Relaxed structures from a DFT study of Ti at the coincidence interface of Rh(111) with β-Si3N4(0001)

They can include metastable forms and reference structures, such as a clean host or a free molecule. Learned potentials proposed many of the starting structures, and made any amorphous part.

A periodic cell (N96Rh124Si72Ti), relaxed in r2SCAN with the first 67 atoms held:
293
Lattice="13.4368 0 0 -6.7184 11.6366 0 0 0 22.7301" pbc="T T T"
Rh 10.272 2.327 1.402
Rh 6.217 4.758 1.366
Rh -0.51 6.887 1.366
Rh 3.595 9.337 1.402
Rh -5.709 11.634 1.366
Rh -0.433 11.614 1.402
Rh -0.466 2.345 1.535
Rh 4.921 2.306 1.535
Rh 8.904 4.659 1.485
Rh 2.261 6.991 1.535
Rh -1.768 9.264 1.485
Rh 6.298 9.356 1.485
Rh 11.728 0.051 1.618
Rh 7.529 2.377 1.618
Rh 0.896 9.215 1.618
Rh 3.647 0.031 1.661
Rh 8.957 0.002 1.681
Rh 2.267 2.318 1.717
Rh -1.8 4.586 1.661
Rh 0.871 4.637 1.717
Rh 3.578 4.687 1.717
Rh -3.114 6.835 1.651
Rh 4.869 7.025 1.661
Rh 7.474 7.039 1.651
Rh -4.362 9.404 1.651
N 11.208 1.064 20.898
N 2.041 1.397 20.892
N 6.912 1.42 20.898
N 4.489 4.951 20.892
N 0.186 5.294 20.892
N 8.804 5.269 20.897
N -2.246 8.872 20.897
N 6.876 9.138 20.897
N 2.033 9.158 20.898
Si 5.164 1.6 20.961
Si -1.199 2.488 20.961
Si 9.484 3.67 20.998
Si -1.53 5.523 21.014
Si 5.545 6.323 21.014
Si 2.751 7.554 20.961
Si 5.152 9.348 20.998
Si -1.201 10.26 20.998
Si -4.018 11.432 21.014
N -2.229 3.908 21.07
N 4.496 7.736 21.07
N -2.269 11.634 21.07
N 2.239 3.881 22.198
N 8.957 0.002 22.286
Si 10.708 0.246 22.33
Si 7.87 1.396 22.33
Si 1.521 2.25 22.301
N -0.155 2.424 22.279
N 4.697 2.535 22.279
Si 4.01 4.075 22.301
Si 1.185 5.318 22.301
N 2.175 6.682 22.279
N -4.48 7.76 22.282
Si 1.574 10 22.33
N 9.006 2.753 22.417
Si 8.342 6.039 22.371
N 6.59 6.101 22.415
N -1.86 6.539 22.415
Si -2.683 8.087 22.371
Si 7.775 9.152 22.371
N 4.597 10.22 22.417
N -0.169 10.305 22.417
N -4.733 10.638 22.415
Rh 6.291 1.538 3.69
Rh 11.622 1.554 3.691
Rh -3.097 8.525 3.75
Rh 2.26 8.563 3.685
Rh 0.889 1.539 3.769
Rh 3.643 1.555 3.828
Rh 8.96 1.569 3.794
Rh -0.466 3.844 3.826
Rh 4.958 3.885 3.763
Rh 7.612 3.894 3.804
Rh 10.301 3.865 3.798
Rh -1.777 6.199 3.79
Rh 0.891 6.237 3.767
Rh 6.261 6.209 3.795
Rh 8.932 6.192 3.753
Rh 3.568 6.252 3.824
Rh -0.449 8.529 3.799
Rh 4.919 8.557 3.792
Rh 7.618 8.575 3.751
Rh -4.465 10.883 3.791
Rh -1.764 10.871 3.795
Rh 0.892 10.861 3.8
Rh 3.6 10.863 3.796
Rh 6.295 10.87 3.798
Rh 2.246 3.881 3.872
Rh 10.325 0.779 5.948
Rh -0.418 5.449 5.948
Rh -4.468 7.768 5.887
Rh -0.444 0.792 5.966
Rh 2.239 0.796 5.953
Rh 4.962 0.798 5.978
Rh 7.632 0.798 5.96
Rh -1.777 3.094 5.98
Rh 0.89 3.116 6.012
Rh 3.603 3.093 6.013
Rh 6.284 3.097 5.982
Rh 8.976 3.122 5.99
Rh -3.131 5.441 5.965
Rh 4.933 5.419 5.953
Rh 7.615 5.436 5.966
Rh 2.262 5.457 6.006
Rh -1.773 7.764 5.966
Rh 0.916 7.777 5.96
Rh 3.575 7.785 5.982
Rh 6.286 7.774 5.962
Rh -5.807 10.104 5.968
Rh -3.118 10.091 5.965
Rh -0.448 10.102 5.984
Rh 2.231 10.1 5.958
Rh 4.943 10.086 5.981
Rh 0.892 0.022 8.13
Rh 3.587 0.037 8.109
Rh 10.365 2.319 8.139
Rh 6.29 4.639 8.139
Rh -1.734 4.686 8.099
Rh -3.154 7.017 8.138
Rh -0.406 7.019 8.131
Rh 4.931 6.957 8.094
Rh 7.667 7.017 8.133
Rh -4.458 9.273 8.135
Rh 3.557 9.319 8.134
Rh 6.311 0.038 8.165
Rh 8.962 0.009 8.167
Rh 2.245 2.333 8.163
Rh 7.659 2.373 8.181
Rh 0.914 4.686 8.161
Rh 3.602 4.655 8.152
Rh 9.008 4.679 8.177
Rh 6.279 9.289 8.175
Rh -1.791 9.354 8.182
Rh 0.866 9.355 8.153
Rh 4.966 11.623 8.156
Rh -0.41 2.34 8.273
Rh 4.942 2.348 8.274
Rh 2.239 6.987 8.258
Rh 6.34 6.221 10.186
Rh -1.789 6.308 10.197
Rh -4.5 10.815 10.18
Rh 6.404 1.627 10.346
Rh 9.013 1.587 10.322
Rh 2.259 3.888 10.291
Rh 10.499 3.879 10.292
Rh 4.823 8.428 10.277
Rh 2.123 8.678 10.304
Rh 3.612 10.822 10.314
Rh -1.789 11.002 10.31
Rh 11.665 1.428 10.354
Rh -0.461 8.651 10.377
Rh 6.304 10.805 10.442
Rh 0.957 1.484 10.507
Rh 3.571 1.7 10.496
Rh -0.275 3.847 10.522
Rh 7.697 3.937 10.47
Rh 4.979 3.963 10.503
Rh 3.494 6.11 10.478
Rh 0.836 6.249 10.531
Rh 9.005 6.221 10.451
Rh 7.602 8.513 10.47
Rh -3.13 8.564 10.467
Ti 1.335 11.243 11.34
N 2.082 1.362 12.289
Si 5.112 1.482 12.327
Si 9.305 3.675 12.31
N 4.482 4.994 12.268
N 0.135 5.268 12.279
N 8.604 5.256 12.271
Si -1.591 5.563 12.32
Si 5.545 6.374 12.301
Si 2.731 7.55 12.305
N -2.307 8.707 12.345
N 2.036 9.162 12.348
N 6.943 9.253 12.299
Si 5.238 9.491 12.311
Si -4.04 11.36 12.32
N 6.84 1.114 12.364
N 11.249 1.211 12.395
Si -1.189 2.588 12.361
N 11.069 3.95 12.386
N 4.516 7.849 12.365
Si -1.219 10.002 12.351
N -2.255 11.459 12.393
N 2.197 11.597 13.508
N 2.247 3.875 13.589
Si 10.715 0.23 13.653
Si 7.867 1.395 13.709
Si 1.551 2.276 13.675
N 4.711 2.455 13.72
Si 3.981 4.065 13.651
Si 1.189 5.267 13.669
Si 8.186 6.143 13.698
N 2.21 6.699 13.738
N 8.903 7.727 13.695
Si 7.913 9.164 13.719
N -0.18 2.511 13.773
N 8.854 2.822 13.752
N -2.057 6.339 13.798
N 6.473 6.346 13.765
Si -2.805 7.898 13.751
Si 1.519 9.939 13.76
N -0.218 10.091 13.78
N 4.709 10.278 13.756
N -4.511 10.567 13.788
N 2.006 1.416 15.148
N 4.474 4.891 15.137
N 0.216 5.301 15.149
N 11.167 1.031 15.156
N 6.928 1.396 15.176
Si 5.181 1.596 15.175
Si -1.215 2.445 15.178
Si 9.418 3.683 15.178
N 11.173 3.859 15.157
N 8.689 5.279 15.154
Si -1.539 5.467 15.198
Si 5.489 6.329 15.186
Si 2.722 7.543 15.181
N 4.459 7.756 15.153
N -2.273 8.772 15.189
N 2.014 9.153 15.205
N 6.922 9.184 15.173
Si 5.178 9.368 15.179
Si -1.235 10.185 15.201
Si -4.003 11.443 15.193
N -2.249 11.625 15.159
Si 10.695 0.18 16.596
Si 7.911 1.411 16.61
Si 1.518 2.26 16.593
N -0.236 2.426 16.615
N 4.708 2.458 16.608
N 8.93 2.842 16.626
N 2.228 3.869 16.579
Si 3.976 4.061 16.588
Si 1.187 5.285 16.595
Si 8.228 6.138 16.602
N -2.018 6.329 16.64
N 6.477 6.313 16.625
N 2.22 6.712 16.618
N 8.939 7.745 16.616
Si -2.752 7.932 16.628
Si 7.904 9.169 16.612
Si 1.512 10.019 16.625
N -0.239 10.184 16.633
N 4.7 10.216 16.626
N -4.507 10.603 16.636
N 2.225 11.625 16.564
N 11.199 1.019 18.039
N 1.993 1.405 18.039
N 6.934 1.432 18.048
N 4.489 4.901 18.033
N 0.211 5.314 18.042
N 8.711 5.282 18.045
Si 5.178 1.603 18.059
Si -1.21 2.453 18.06
Si 9.443 3.683 18.075
N 11.189 3.873 18.086
Si -1.54 5.485 18.091
Si 5.514 6.332 18.082
Si 2.726 7.558 18.061
N 4.473 7.752 18.084
N -2.235 8.782 18.059
N 1.992 9.164 18.054
N 6.927 9.192 18.055
Si 5.178 9.361 18.077
Si -1.214 10.213 18.084
Si -4.002 11.437 18.086
N -2.251 11.63 18.086
Si 10.703 0.182 19.483
Si 7.921 1.423 19.484
Si 1.52 2.266 19.476
N -0.231 2.447 19.489
N 4.705 2.457 19.49
N 8.957 2.841 19.524
N 2.235 3.877 19.487
Si 3.988 4.065 19.477
Si 1.198 5.301 19.477
Si 8.252 6.141 19.492
N 6.503 6.314 19.527
N -2.013 6.353 19.534
N 2.231 6.724 19.494
N 8.952 7.754 19.516
Si -2.739 7.955 19.502
Si 7.906 9.168 19.495
Si 1.518 10.029 19.488
N -0.229 10.218 19.524
N 4.693 10.21 19.523
N -4.507 10.597 19.534
N 2.234 11.635 19.5

A periodic cell (N96Rh124Si72Ti), relaxed in r2SCAN with the first 67 atoms held:
293
Lattice="13.4368 0 0 -6.7184 11.6366 0 0 0 22.7301" pbc="T T T"
Rh 10.272 2.327 1.402
Rh 6.217 4.758 1.366
Rh -0.51 6.887 1.366
Rh 3.595 9.337 1.402
Rh -5.709 11.634 1.366
Rh -0.433 11.614 1.402
Rh -0.466 2.345 1.535
Rh 4.921 2.306 1.535
Rh 8.904 4.659 1.485
Rh 2.261 6.991 1.535
Rh -1.768 9.264 1.485
Rh 6.298 9.356 1.485
Rh 11.728 0.051 1.618
Rh 7.529 2.377 1.618
Rh 0.896 9.215 1.618
Rh 3.647 0.031 1.661
Rh 8.957 0.002 1.681
Rh 2.267 2.318 1.717
Rh -1.8 4.586 1.661
Rh 0.871 4.637 1.717
Rh 3.578 4.687 1.717
Rh -3.114 6.835 1.651
Rh 4.869 7.025 1.661
Rh 7.474 7.039 1.651
Rh -4.362 9.404 1.651
N 11.208 1.064 20.898
N 2.041 1.397 20.892
N 6.912 1.42 20.898
N 4.489 4.951 20.892
N 0.186 5.294 20.892
N 8.804 5.269 20.897
N -2.246 8.872 20.897
N 6.876 9.138 20.897
N 2.033 9.158 20.898
Si 5.164 1.6 20.961
Si -1.199 2.488 20.961
Si 9.484 3.67 20.998
Si -1.53 5.523 21.014
Si 5.545 6.323 21.014
Si 2.751 7.554 20.961
Si 5.152 9.348 20.998
Si -1.201 10.26 20.998
Si -4.018 11.432 21.014
N -2.229 3.908 21.07
N 4.496 7.736 21.07
N -2.269 11.634 21.07
N 2.239 3.881 22.198
N 8.957 0.002 22.286
Si 10.708 0.246 22.33
Si 7.87 1.396 22.33
Si 1.521 2.25 22.301
N -0.155 2.424 22.279
N 4.697 2.535 22.279
Si 4.01 4.075 22.301
Si 1.185 5.318 22.301
N 2.175 6.682 22.279
N -4.48 7.76 22.282
Si 1.574 10 22.33
N 9.006 2.753 22.417
Si 8.342 6.039 22.371
N 6.59 6.101 22.415
N -1.86 6.539 22.415
Si -2.683 8.087 22.371
Si 7.775 9.152 22.371
N 4.597 10.22 22.417
N -0.169 10.305 22.417
N -4.733 10.638 22.415
Rh 6.28 1.542 3.689
Rh 11.613 1.56 3.686
Rh 8.922 6.193 3.75
Rh -3.107 8.525 3.747
Rh 2.244 8.565 3.698
Rh 7.603 8.577 3.748
Rh 0.878 1.539 3.761
Rh 3.623 1.562 3.822
Rh 8.95 1.573 3.794
Rh -0.475 3.848 3.829
Rh 4.945 3.888 3.765
Rh 7.598 3.896 3.807
Rh 10.293 3.867 3.806
Rh -1.786 6.201 3.793
Rh 0.875 6.235 3.757
Rh 6.247 6.21 3.792
Rh 3.554 6.253 3.822
Rh -0.457 8.529 3.809
Rh 4.903 8.555 3.793
Rh -4.48 10.885 3.788
Rh -1.776 10.877 3.799
Rh 0.879 10.862 3.796
Rh 3.587 10.867 3.798
Rh 6.278 10.872 3.806
Rh 2.235 3.89 3.873
Rh 2.217 0.803 5.949
Rh -4.488 7.771 5.88
Rh 4.943 0.805 5.981
Rh 7.611 0.801 5.952
Rh 10.297 0.776 5.957
Rh 12.967 0.797 5.968
Rh 0.87 3.118 6.011
Rh 3.583 3.097 6.009
Rh 6.267 3.104 5.986
Rh 8.957 3.128 5.993
Rh 11.634 3.089 5.993
Rh 4.912 5.427 5.956
Rh 7.595 5.441 5.966
Rh 10.287 5.447 5.967
Rh -0.434 5.453 5.955
Rh 2.244 5.456 6
Rh -1.79 7.766 5.97
Rh 0.897 7.783 5.987
Rh 3.549 7.788 5.989
Rh 6.261 7.778 5.961
Rh -5.828 10.106 5.966
Rh -3.142 10.094 5.96
Rh -0.478 10.106 5.977
Rh 2.211 10.092 5.956
Rh 4.934 10.094 5.963
Rh 0.862 0.022 8.125
Rh 3.546 0.044 8.091
Rh 8.94 0.014 8.129
Rh 6.25 0.065 8.143
Rh -1.756 4.685 8.099
Rh 6.262 4.65 8.141
Rh -3.186 7.023 8.133
Rh -0.436 7.016 8.141
Rh 4.901 6.969 8.098
Rh 7.639 7.024 8.124
Rh -4.492 9.28 8.127
Rh 2.221 2.345 8.169
Rh 10.323 2.321 8.159
Rh 7.639 2.389 8.195
Rh 0.895 4.688 8.163
Rh 3.578 4.672 8.172
Rh 8.983 4.687 8.181
Rh 0.845 9.337 8.244
Rh 3.535 9.312 8.158
Rh 6.246 9.284 8.183
Rh -1.836 9.352 8.174
Rh 4.936 11.605 8.164
Rh -0.435 2.337 8.261
Rh 4.905 2.367 8.275
Rh 2.222 7.003 8.304
Rh 6.317 6.233 10.178
Rh -1.839 6.28 10.189
Rh -4.528 10.82 10.171
Rh 8.985 1.594 10.336
Rh 2.222 3.9 10.3
Rh 10.466 3.862 10.289
Rh 4.761 8.417 10.311
Rh 3.539 10.847 10.277
Rh -1.861 11.042 10.288
Rh 0.839 10.963 10.326
Rh 11.642 1.433 10.359
Rh 6.358 1.696 10.38
Rh -0.547 8.589 10.431
Ti 2.023 8.71 10.419
Rh 6.229 10.796 10.414
Rh 0.925 1.466 10.515
Rh 3.538 1.726 10.528
Rh -0.315 3.803 10.495
Rh 4.967 3.972 10.498
Rh 7.675 3.962 10.49
Rh 3.415 6.147 10.535
Rh 0.773 6.233 10.493
Rh 8.981 6.221 10.46
Rh 7.606 8.52 10.469
Rh -3.207 8.566 10.482
N 2.09 1.349 12.278
Si 9.32 3.653 12.324
N 4.497 4.993 12.287
N 8.617 5.236 12.273
N 0.158 5.281 12.29
Si -1.564 5.541 12.312
Si 5.616 6.333 12.318
N -2.167 8.702 12.28
N 6.997 9.232 12.303
Si 5.3 9.469 12.323
Si -1.124 10.078 12.316
Si -4.02 11.346 12.313
N 11.241 1.197 12.389
N 6.783 1.301 12.385
Si 5.088 1.521 12.376
Si -1.183 2.565 12.369
N 11.085 3.935 12.38
Si 2.888 7.422 12.436
N 4.624 7.815 12.418
N 2.117 8.97 12.355
N -2.238 11.473 12.384
N 2.249 3.86 13.588
N 2.253 11.584 13.598
Si 10.712 0.218 13.669
Si 7.889 1.343 13.673
Si 1.568 2.26 13.677
Si 3.977 4.072 13.677
Si 1.196 5.245 13.69
Si 8.242 6.138 13.706
N 8.973 7.726 13.665
Si -2.727 7.904 13.708
Si 7.961 9.149 13.721
Si 1.595 9.949 13.678
N -0.155 10.111 13.745
N 4.742 10.268 13.746
N -0.164 2.493 13.77
N 4.653 2.457 13.768
N 8.885 2.793 13.754
N -2.027 6.327 13.783
N 6.527 6.323 13.787
N 2.279 6.617 13.822
N -4.471 10.556 13.785
N 11.204 1.023 15.162
N 2.018 1.4 15.15
N 6.947 1.389 15.167
Si 5.206 1.594 15.185
Si -1.194 2.435 15.183
Si 9.439 3.661 15.175
N 11.195 3.849 15.153
N 4.498 4.89 15.152
N 0.226 5.289 15.161
N 8.732 5.272 15.16
Si -1.526 5.457 15.196
Si 5.519 6.323 15.197
Si 2.741 7.544 15.22
N 4.486 7.749 15.169
N -2.223 8.769 15.158
N 2.033 9.146 15.179
N 6.953 9.171 15.166
Si 5.205 9.363 15.175
Si -1.178 10.184 15.169
Si -3.968 11.434 15.193
N -2.215 11.617 15.15
Si 10.711 0.178 16.596
Si 7.925 1.399 16.6
Si 1.536 2.253 16.593
N -0.215 2.427 16.62
N 4.723 2.452 16.619
N 8.945 2.834 16.628
N 2.246 3.864 16.58
Si 3.996 4.055 16.595
Si 1.202 5.28 16.604
Si 8.256 6.133 16.603
N -2.002 6.327 16.633
N 6.503 6.308 16.636
N 2.231 6.708 16.646
N 8.964 7.744 16.602
Si -2.724 7.934 16.605
Si 7.926 9.164 16.611
Si 1.539 10.014 16.601
N -0.213 10.181 16.622
N 4.724 10.213 16.621
N -4.481 10.595 16.635
N 2.247 11.621 16.588
N 11.215 1.017 18.042
N 2.005 1.399 18.041
N 6.947 1.428 18.046
N 4.503 4.899 18.039
N 0.22 5.309 18.046
N 8.727 5.28 18.05
N -2.22 8.78 18.046
Si 5.193 1.599 18.063
Si -1.198 2.451 18.06
Si 9.453 3.678 18.074
N 11.199 3.872 18.085
Si -1.532 5.484 18.088
Si 5.528 6.33 18.086
Si 2.736 7.56 18.076
N 4.485 7.749 18.091
N 2.006 9.164 18.051
N 6.942 9.188 18.051
Si 5.191 9.359 18.074
Si -1.196 10.211 18.07
Si -3.986 11.433 18.087
N -2.237 11.626 18.085
Si 10.709 0.18 19.48
Si 7.927 1.42 19.483
Si 1.525 2.264 19.475
N -0.224 2.447 19.493
N 4.71 2.455 19.492
N 8.963 2.84 19.526
N 2.241 3.875 19.49
Si 3.995 4.062 19.477
Si 1.202 5.299 19.48
Si 8.26 6.141 19.491
N 6.511 6.314 19.533
N -2.007 6.354 19.531
N 2.236 6.722 19.502
N -4.477 7.755 19.513
Si -2.73 7.957 19.492
Si 7.912 9.167 19.495
Si 1.524 10.029 19.481
N -0.224 10.216 19.523
N 4.701 10.209 19.521
N -4.5 10.596 19.535
N 2.241 11.634 19.508

A slab (N96Rh124Si72Ti), relaxed in r2SCAN with the first 67 atoms held:
293
Lattice="13.4368 0 0 -6.7184 11.6366 0 0 0 34" pbc="T T F"
N 11.208 1.063 15.329
N 2.041 1.396 15.323
N 6.912 1.42 15.329
N 4.489 4.951 15.323
N 0.187 5.293 15.323
N 8.804 5.268 15.328
N -2.246 8.872 15.328
N 6.876 9.137 15.328
N 2.033 9.157 15.329
Si 5.164 1.599 15.392
Si -1.199 2.487 15.392
Si 9.484 3.669 15.429
Si -1.53 5.523 15.445
Si 5.546 6.323 15.445
Si 2.751 7.554 15.392
Si 5.152 9.348 15.429
Si -1.201 10.26 15.429
Si -4.018 11.432 15.445
N -2.229 3.907 15.501
N 4.496 7.736 15.501
N -2.269 11.634 15.501
N 2.239 3.88 16.629
N 8.957 0.001 16.717
Si 1.521 2.249 16.732
N -0.155 2.424 16.71
N 4.697 2.535 16.71
Si 4.01 4.074 16.732
Si 1.185 5.317 16.732
N 2.175 6.682 16.71
N -4.48 7.759 16.713
Si 10.708 0.245 16.761
Si 7.87 1.396 16.761
N 9.006 2.753 16.848
Si 8.342 6.039 16.802
N 6.59 6.101 16.846
N -1.86 6.539 16.846
Si -2.683 8.087 16.802
Si 7.775 9.151 16.802
Si 1.574 9.999 16.761
N 4.597 10.22 16.848
N -0.169 10.304 16.848
N -4.733 10.638 16.846
Rh 6.217 4.757 18.527
Rh -0.51 6.887 18.527
Rh -5.709 11.633 18.527
Rh 10.272 2.327 18.563
Rh 8.904 4.658 18.646
Rh -1.767 9.263 18.646
Rh 3.595 9.336 18.563
Rh 6.298 9.356 18.646
Rh -0.433 11.614 18.563
Rh -0.466 2.344 18.696
Rh 4.921 2.306 18.696
Rh 2.261 6.99 18.696
Rh 3.647 0.03 18.823
Rh 8.957 0.001 18.842
Rh 11.728 0.05 18.779
Rh 7.529 2.376 18.779
Rh -1.799 4.586 18.823
Rh -3.114 6.835 18.813
Rh 4.869 7.025 18.823
Rh 7.474 7.038 18.813
Rh 0.896 9.214 18.779
Rh -4.362 9.404 18.813
Rh 2.267 2.317 18.878
Rh 0.871 4.637 18.878
Rh 3.578 4.686 18.878
N 4.479 -0.001 6.501
N -2.242 3.881 6.501
N 4.48 7.76 6.501
N 11.189 1.039 6.701
N 2.023 1.425 6.703
N 6.942 1.414 6.701
N 4.473 4.921 6.703
N 0.221 5.295 6.703
N 8.74 5.308 6.707
N -2.248 8.797 6.707
N 2.022 9.186 6.701
N 6.943 9.172 6.707
Si 5.361 1.446 6.943
Si 12.007 2.394 6.943
Si 9.504 3.922 6.95
Si 2.786 7.801 6.943
Si 5.362 9.204 6.95
Si -1.43 10.15 6.95
Si 2.787 0.04 6.951
Si -1.36 5.325 6.951
Si 5.29 6.274 6.951
N 8.957 0.001 8.095
Si 10.698 0.184 8.064
Si 7.929 1.417 8.064
Si 1.528 2.28 8.064
N 2.239 3.88 8.096
Si 3.98 4.064 8.064
Si 1.209 5.296 8.064
Si 8.245 6.16 8.071
N -4.479 7.759 8.104
Si -2.739 7.942 8.071
Si 7.929 9.175 8.071
Si 1.527 10.039 8.064
N 4.666 2.42 8.159
N -0.239 2.508 8.158
N 9.008 2.833 8.166
N -2.054 6.299 8.169
N 6.48 6.388 8.169
N 2.29 6.712 8.158
N 4.666 10.178 8.166
N -0.239 10.266 8.166
N -4.428 10.59 8.169
N 4.479 0.001 9.572
N 11.226 0.994 9.583
N 1.965 1.417 9.584
N 6.963 1.47 9.583
Si 5.214 1.614 9.627
Si -1.211 2.437 9.627
Si 9.432 3.71 9.636
N -2.241 3.88 9.572
N 4.509 4.874 9.584
N 0.243 5.349 9.584
N 8.683 5.297 9.59
Si -1.506 5.494 9.639
Si 5.509 6.316 9.639
Si 2.714 7.59 9.627
N 4.479 7.759 9.572
N -2.21 8.752 9.59
N 1.964 9.177 9.583
N 6.962 9.228 9.59
Si 5.214 9.372 9.636
Si -1.211 10.194 9.636
Si -4.005 11.467 9.639
N 8.957 0.001 11.034
Si 10.702 0.186 11.024
Si 7.925 1.42 11.024
Si 1.527 2.274 11.025
N 2.239 3.88 11.037
Si 3.986 4.066 11.025
Si 1.204 5.3 11.025
Si 8.246 6.154 11.033
N 2.237 6.728 11.05
N -4.48 7.759 11.044
Si -2.734 7.946 11.033
Si 7.923 9.177 11.033
Si 1.526 10.034 11.024
N -0.227 2.455 11.05
N 4.706 2.458 11.05
N 8.957 2.849 11.063
N -2.013 6.338 11.067
N 6.493 6.333 11.067
N -0.227 10.213 11.063
N 4.706 10.214 11.063
N -4.482 10.606 11.067
N 4.475 -0.001 12.518
N 11.214 1.024 12.472
N 1.995 1.408 12.472
N 6.943 1.444 12.472
Si 5.189 1.607 12.495
Si -1.205 2.461 12.495
Si 9.451 3.693 12.512
N -2.24 3.884 12.518
N 4.502 4.904 12.472
N 0.22 5.328 12.472
N 8.719 5.291 12.479
Si -1.53 5.494 12.52
Si 5.521 6.337 12.52
Si 2.732 7.572 12.495
N 4.481 7.757 12.518
N -2.223 8.787 12.479
N 1.996 9.172 12.472
N 6.939 9.2 12.479
Si 5.189 9.364 12.512
Si -1.205 10.22 12.512
Si -3.993 11.446 12.52
N 8.957 0.001 13.94
Si 10.706 0.185 13.911
Si 7.924 1.424 13.911
Si 1.523 2.269 13.908
N -0.227 2.453 13.924
N 4.707 2.458 13.924
N 2.239 3.88 13.927
Si 3.992 4.066 13.908
Si 1.202 5.305 13.908
Si 8.258 6.146 13.924
N 2.236 6.729 13.924
N -4.48 7.759 13.947
Si -2.733 7.96 13.924
Si 7.91 9.171 13.924
Si 1.523 10.032 13.911
N 8.962 2.843 13.956
N 6.509 6.32 13.964
N -2.009 6.358 13.964
N -0.225 10.221 13.956
N 4.697 10.213 13.956
N -4.502 10.6 13.964
Rh 6.273 1.532 20.841
Rh 11.629 1.553 20.84
Rh 2.251 8.543 20.84
Rh 0.889 1.524 20.922
Rh 4.949 3.885 20.921
Rh 0.877 6.219 20.921
Rh 8.921 6.186 20.914
Rh -3.103 8.508 20.913
Rh 7.617 8.57 20.913
Rh 3.631 1.541 20.98
Rh 8.954 1.552 20.963
Rh -0.479 3.837 20.98
Rh 2.238 3.873 21.034
Rh 7.6 3.887 20.969
Rh 10.285 3.85 20.956
Rh -1.785 6.184 20.962
Rh 3.564 6.249 20.98
Rh 6.25 6.204 20.963
Rh -0.452 8.512 20.969
Rh 4.915 8.557 20.952
Rh -4.468 10.874 20.962
Rh -1.764 10.855 20.956
Rh 0.892 10.852 20.962
Rh 3.589 10.858 20.966
Rh 6.288 10.864 20.971
Rh -0.444 0.771 23.141
Rh 2.243 0.776 23.143
Rh 4.945 0.771 23.147
Rh 7.624 0.769 23.14
Rh 10.295 0.762 23.139
Rh 6.269 3.101 23.14
Rh 11.634 3.08 23.149
Rh -0.447 5.42 23.144
Rh 4.92 5.427 23.143
Rh 10.29 5.413 23.132
Rh 0.89 7.751 23.141
Rh 3.574 7.771 23.146
Rh 6.266 7.769 23.13
Rh 8.957 7.752 23.093
Rh -3.12 10.075 23.133
Rh 2.234 10.091 23.142
Rh 0.883 3.098 23.166
Rh 3.588 3.089 23.167
Rh 8.947 3.094 23.154
Rh 2.244 5.439 23.165
Rh 7.596 5.431 23.154
Rh -1.789 7.735 23.154
Rh -5.809 10.092 23.156
Rh -0.442 10.073 23.153
Rh 4.93 10.09 23.154
Rh 0.914 -0.001 25.323
Rh 11.629 0 25.335
Rh -0.459 2.317 25.311
Rh 2.241 2.326 25.336
Rh 4.934 2.314 25.311
Rh 7.616 2.301 25.334
Rh 10.289 2.304 25.316
Rh 0.898 4.645 25.334
Rh 3.576 4.649 25.332
Rh 8.954 4.645 25.32
Rh -1.785 4.663 25.322
Rh 6.256 4.661 25.323
Rh -3.146 6.974 25.3
Rh -0.454 6.959 25.323
Rh 2.241 6.988 25.31
Rh 4.936 6.963 25.322
Rh 7.617 6.987 25.299
Rh -4.472 9.296 25.302
Rh -1.788 9.303 25.322
Rh 0.907 9.317 25.334
Rh 3.577 9.322 25.316
Rh 6.27 9.307 25.322
Rh -3.155 11.629 25.322
Rh -0.432 11.629 25.316
Ti 2.239 11.631 25.377
Rh 0.893 1.549 27.473
Rh 3.588 1.545 27.477
Rh 6.275 1.542 27.478
Rh 8.956 1.537 27.478
Rh 11.636 1.549 27.478
Rh -0.456 3.874 27.477
Rh 2.239 3.878 27.492
Rh 4.927 3.875 27.472
Rh 7.606 3.886 27.473
Rh 10.305 3.885 27.471
Rh -1.794 6.208 27.468
Rh 0.896 6.207 27.471
Rh 3.585 6.21 27.476
Rh 6.275 6.204 27.468
Rh 8.956 6.201 27.461
Rh -3.136 8.53 27.462
Rh -0.454 8.52 27.475
Rh 2.242 8.541 27.474
Rh 4.932 8.523 27.472
Rh 7.614 8.53 27.464
Rh -4.483 10.855 27.47
Rh -1.803 10.857 27.471
Rh 0.903 10.863 27.478
Rh 3.575 10.865 27.479
Rh 6.283 10.86 27.473
